Relaxed structures: FrAsH

One point defect at a time was put into FrAsH: H vacancy; Fr vacancy; F interstitial. The perfect cell has 36 atoms. Its lattice was held, and the atoms relaxed.

A neutral H vacancy in FrAsH (C2/m), 36-atom cell, spin-polarized, relaxed in r2SCAN:
35
Lattice="-0.1592 0 -10.4341 6.1803 -8.7115 0.1727 -6.1803 -8.7115 -0.1727" pbc="T T T"
Fr 1.546 -11.569 -9.413
Fr -4.662 -8.711 -9.429
Fr 1.546 -5.854 -9.413
As -1.053 -14.477 -8.679
As -1.053 -2.946 -8.679
As -1.091 -8.711 -8.519
H 1.839 -14.473 -8.07
H 1.957 -8.711 -8.081
H 1.839 -2.95 -8.07
H -2.137 -14.484 -7.585
H -2.137 -2.939 -7.585
As 0.758 -8.711 -7.065
As 0.759 -14.457 -6.973
As 0.759 -2.966 -6.973
Fr -1.829 -11.583 -6.269
Fr -1.829 -5.84 -6.269
Fr 4.436 -8.711 -6.145
Fr -4.567 -8.711 -4.305
Fr 1.598 -11.611 -4.134
Fr 1.598 -5.812 -4.134
As -0.91 -8.711 -3.477
As -0.945 -14.495 -3.447
As -0.945 -2.928 -3.447
H 1.962 -14.509 -2.859
H 1.989 -8.711 -2.94
H 1.962 -2.914 -2.859
H -1.98 -8.711 -2.368
H -2.018 -14.5 -2.343
H -2.018 -2.923 -2.343
As 0.886 -14.506 -1.756
As 0.941 -8.711 -1.8
As 0.886 -2.917 -1.756
Fr -1.662 -11.567 -1.08
Fr -1.662 -5.856 -1.08
Fr 4.546 -8.711 -0.929

A neutral H vacancy in FrAsH (C2/m), 36-atom cell, spin-polarized, relaxed in PBEsol:
35
Lattice="-0.3106 0 -10.0065 5.9982 -8.607 0.2581 -5.9982 -8.607 -0.2581" pbc="T T T"
Fr -4.642 -8.607 -9.117
Fr 1.353 -11.418 -9.001
Fr 1.353 -5.796 -9.001
As -1.151 -14.309 -8.368
As -1.151 -2.905 -8.368
As -1.212 -8.607 -8.232
H 1.844 -8.607 -7.752
H 1.718 -14.305 -7.748
H 1.718 -2.909 -7.748
H 3.746 -11.511 -7.008
H 3.746 -5.703 -7.008
As 0.627 -8.607 -6.728
As 0.622 -14.284 -6.641
As 0.622 -2.93 -6.641
Fr -1.875 -11.429 -6.041
Fr -1.875 -5.785 -6.041
Fr 4.191 -8.607 -5.813
Fr -4.476 -8.607 -4.217
Fr 1.497 -11.462 -3.952
Fr 1.497 -5.752 -3.952
As -0.962 -14.317 -3.351
As -0.928 -8.607 -3.368
As -0.962 -2.897 -3.351
H -4.078 -11.487 -3.011
H -4.078 -5.727 -3.011
H 1.939 -8.607 -2.839
H -2.051 -14.323 -2.235
H -2.013 -8.607 -2.245
H -2.051 -2.891 -2.235
As 0.89 -8.607 -1.664
As 0.829 -14.328 -1.64
As 0.829 -2.886 -1.64
Fr -1.638 -11.423 -1.038
Fr -1.638 -5.791 -1.038
Fr 4.387 -8.607 -0.811

A neutral Fr vacancy in FrAsH (C2/m), 36-atom cell, relaxed in r2SCAN:
35
Lattice="-0.1592 0 -10.4341 6.1803 -8.7115 0.1727 -6.1803 -8.7115 -0.1727" pbc="T T T"
Fr 1.53 -11.647 -9.395
Fr 1.53 -5.776 -9.395
As -0.946 -8.711 -8.742
As -1.111 -14.42 -8.587
As -1.111 -3.003 -8.587
H 1.913 -8.711 -8.108
H 1.743 -14.684 -8.049
H 1.743 -2.739 -8.049
H -2.064 -8.711 -7.692
H -2.197 -14.349 -7.498
H -2.197 -3.074 -7.498
As 0.822 -8.711 -7.02
As 0.711 -14.466 -6.933
As 0.711 -2.957 -6.933
Fr -1.826 -11.514 -6.297
Fr -1.826 -5.909 -6.297
Fr 4.492 -8.711 -6.219
Fr -4.625 -8.711 -4.282
Fr 1.64 -11.553 -4.187
Fr 1.64 -5.87 -4.187
As -0.974 -14.486 -3.473
As -0.869 -8.711 -3.485
As -0.974 -2.937 -3.473
H 1.942 -14.424 -2.972
H 1.942 -2.999 -2.972
H 2.02 -8.711 -2.805
H -1.974 -8.711 -2.418
H -2.004 -14.556 -2.328
H -2.004 -2.867 -2.328
As 0.883 -14.412 -1.855
As 0.883 -3.011 -1.855
As 0.906 -8.711 -1.745
Fr -1.778 -11.527 -1.028
Fr -1.778 -5.896 -1.028
Fr 5.003 -8.711 -0.578

A neutral Fr vacancy in FrAsH (C2/m), 36-atom cell, relaxed in PBEsol:
35
Lattice="-0.3106 0 -10.0065 5.9982 -8.607 0.2581 -5.9982 -8.607 -0.2581" pbc="T T T"
Fr 1.355 -11.507 -8.989
Fr 1.355 -5.707 -8.989
As -1.045 -8.607 -8.43
As -1.202 -14.253 -8.277
As -1.202 -2.961 -8.277
H -4.363 -5.913 -7.979
H 1.795 -8.607 -7.779
H 1.635 -2.694 -7.721
H -2.189 -8.607 -7.38
H -2.306 -14.169 -7.182
H -2.306 -3.045 -7.182
As 0.689 -8.607 -6.68
As 0.59 -14.288 -6.595
As 0.59 -2.926 -6.595
Fr -1.865 -11.38 -6.057
Fr -1.865 -5.834 -6.057
Fr 4.266 -8.607 -5.89
Fr -4.533 -8.607 -4.186
Fr 1.535 -11.42 -3.995
Fr 1.535 -5.794 -3.995
As -0.996 -14.312 -3.388
As -0.881 -8.607 -3.386
As -0.996 -2.902 -3.388
H 1.903 -14.259 -2.859
H 1.903 -2.955 -2.859
H 1.991 -8.607 -2.694
H -1.999 -8.607 -2.306
H -2.041 -14.37 -2.23
H -2.041 -2.844 -2.23
As 0.824 -14.252 -1.735
As 0.824 -2.962 -1.735
As 0.858 -8.607 -1.624
Fr -1.748 -11.387 -0.998
Fr -1.748 -5.827 -0.998
Fr 4.757 -8.607 -0.514

A neutral F interstitial in FrAsH (C2/m), 36-atom cell, relaxed in r2SCAN:
37
Lattice="-0.1592 0 -10.4341 6.1803 -8.7115 0.1727 -6.1803 -8.7115 -0.1727" pbc="T T T"
Fr 1.516 -11.698 -9.462
Fr 1.516 -5.741 -9.462
Fr -4.7 -8.72 -9.061
As -0.716 -8.72 -9.111
As -1.202 -14.421 -8.614
As -1.202 -3.018 -8.614
H 2.096 -8.719 -8.211
H -1.856 -8.72 -8.106
H 1.651 -14.467 -7.961
H 1.649 -2.971 -7.959
H 3.88 -11.771 -7.365
H 3.88 -5.67 -7.364
As 0.894 -8.719 -7.251
As 0.548 -14.336 -6.896
As 0.546 -3.101 -6.895
F -3.302 -8.721 -6.554
Fr -1.935 -11.259 -6.359
Fr -1.935 -6.182 -6.361
Fr 4.375 -8.719 -6.043
Fr 1.553 -11.674 -4.222
Fr -4.693 -8.718 -4.153
Fr 1.553 -5.764 -4.223
As -0.845 -8.719 -3.482
As -1.067 -14.509 -3.378
As -1.067 -2.928 -3.376
H 2.039 -8.718 -3.049
H 1.821 -14.49 -2.798
H 1.822 -2.948 -2.798
H -1.892 -8.719 -2.357
H 4.038 -11.627 -2.1
H 4.039 -5.811 -2.101
As 1.025 -8.719 -1.881
As 0.75 -14.46 -1.694
As 0.75 -2.977 -1.694
Fr -1.751 -11.571 -1.121
Fr -1.751 -5.867 -1.121
Fr 4.539 -8.718 -0.805

A neutral F interstitial in FrAsH (C2/m), 36-atom cell, relaxed in PBEsol:
37
Lattice="-0.3106 0 -10.0065 5.9982 -8.607 0.2581 -5.9982 -8.607 -0.2581" pbc="T T T"
Fr 1.345 -11.556 -9.057
Fr 1.345 -5.674 -9.058
Fr -4.71 -8.615 -8.8
As -0.806 -8.615 -8.811
As -1.288 -14.257 -8.306
As -1.287 -2.973 -8.307
H 1.988 -8.614 -7.862
H -1.969 -8.615 -7.794
H 1.548 -14.31 -7.643
H 1.549 -2.917 -7.644
H 3.597 -11.617 -6.961
H 3.596 -5.612 -6.96
As 0.753 -8.615 -6.913
As 0.433 -14.183 -6.563
As 0.434 -3.046 -6.563
F -3.282 -8.615 -6.356
Fr -1.964 -11.154 -6.122
Fr -1.963 -6.075 -6.124
Fr 4.14 -8.615 -5.709
Fr 1.455 -11.536 -4.033
Fr -4.646 -8.614 -4.003
Fr 1.455 -5.693 -4.034
As -0.874 -8.615 -3.383
As -1.093 -14.33 -3.286
As -1.093 -2.899 -3.287
H 1.995 -8.615 -2.98
H 1.775 -14.314 -2.68
H 1.776 -2.915 -2.681
H -1.92 -8.615 -2.231
H 3.81 -11.49 -1.917
H 3.81 -5.739 -1.917
As 0.983 -8.615 -1.778
As 0.684 -14.279 -1.569
As 0.685 -2.95 -1.569
Fr -1.731 -11.433 -1.083
Fr -1.731 -5.796 -1.084
Fr 4.368 -8.615 -0.691
